Relaxed point defects in GeS2 (I-42d)

Each is one defect in a periodic cell, named by the atoms that it adds and removes. Nearby atoms may have rearranged, and its site needn't be the most stable one. Unless it was free, the lattice is the bulk crystal's, which may come from another functional.

One S vacancy (Ge20S39), relaxed in r2SCAN:
59
Lattice="0 -5.6762 9.018 0 0 18.0361 -14.1906 -14.1906 13.5271" pbc="T T T"
S -4.103 -4.291 5.613
S -1.477 -4.27 7.89
Ge -5.653 -5.678 9.014
Ge -0.013 -0.052 9.052
Ge -0.061 -5.306 9.288
S -6.953 -7.098 10.137
S -1.292 -1.541 10.11
Ge -0.061 -3.209 11.002
Ge -5.669 -8.517 11.274
S -7.091 -9.816 12.398
S -4.272 -7.215 12.416
S -1.477 -4.244 12.4
Ge -8.502 -8.525 13.538
Ge -2.837 -8.51 13.52
Ge -2.787 -2.834 13.524
S -9.801 -9.934 14.678
S -1.542 -7.095 14.654
S -4.103 -4.224 14.677
Ge -8.508 -11.364 15.8
Ge -2.837 -5.681 15.789
S -12.765 -15.701 16.875
S -7.09 -10.063 16.919
S -4.272 -6.976 16.893
S -9.87 -12.695 16.968
S -1.419 -4.415 16.952
Ge -11.402 -11.441 17.998
Ge -5.669 -5.674 18.034
S -10.068 -15.61 19.163
S -12.686 -12.81 19.197
S -4.367 -9.933 19.163
S -6.953 -7.092 19.172
S -1.292 -1.297 19.199
Ge -11.358 -14.209 20.318
Ge -5.653 -8.513 20.295
Ge -0.013 -2.786 20.257
S -9.934 -12.911 21.432
S -7.09 -9.804 21.408
S -4.222 -7.223 21.419
S -1.419 -4.1 21.375
S -12.765 -15.518 21.451
S -9.801 -9.932 23.648
S -7.209 -12.772 23.672
S -1.477 -7.095 23.672
Ge -8.502 -11.342 24.789
Ge -2.787 -5.68 24.803
S -12.761 -16.073 25.591
S -9.934 -12.632 25.913
S -7.091 -10.051 25.929
S -4.222 -6.968 25.926
S -12.686 -12.733 28.148
S -10.217 -15.61 28.181
S -4.371 -9.933 28.181
Ge -11.402 -14.102 29.347
S -9.87 -12.848 30.376
S -12.761 -15.147 30.771
Ge -8.508 -14.179 31.545
S -12.924 -18.448 32.69
S -7.214 -12.772 32.69
Ge -11.358 -17.01 36.045
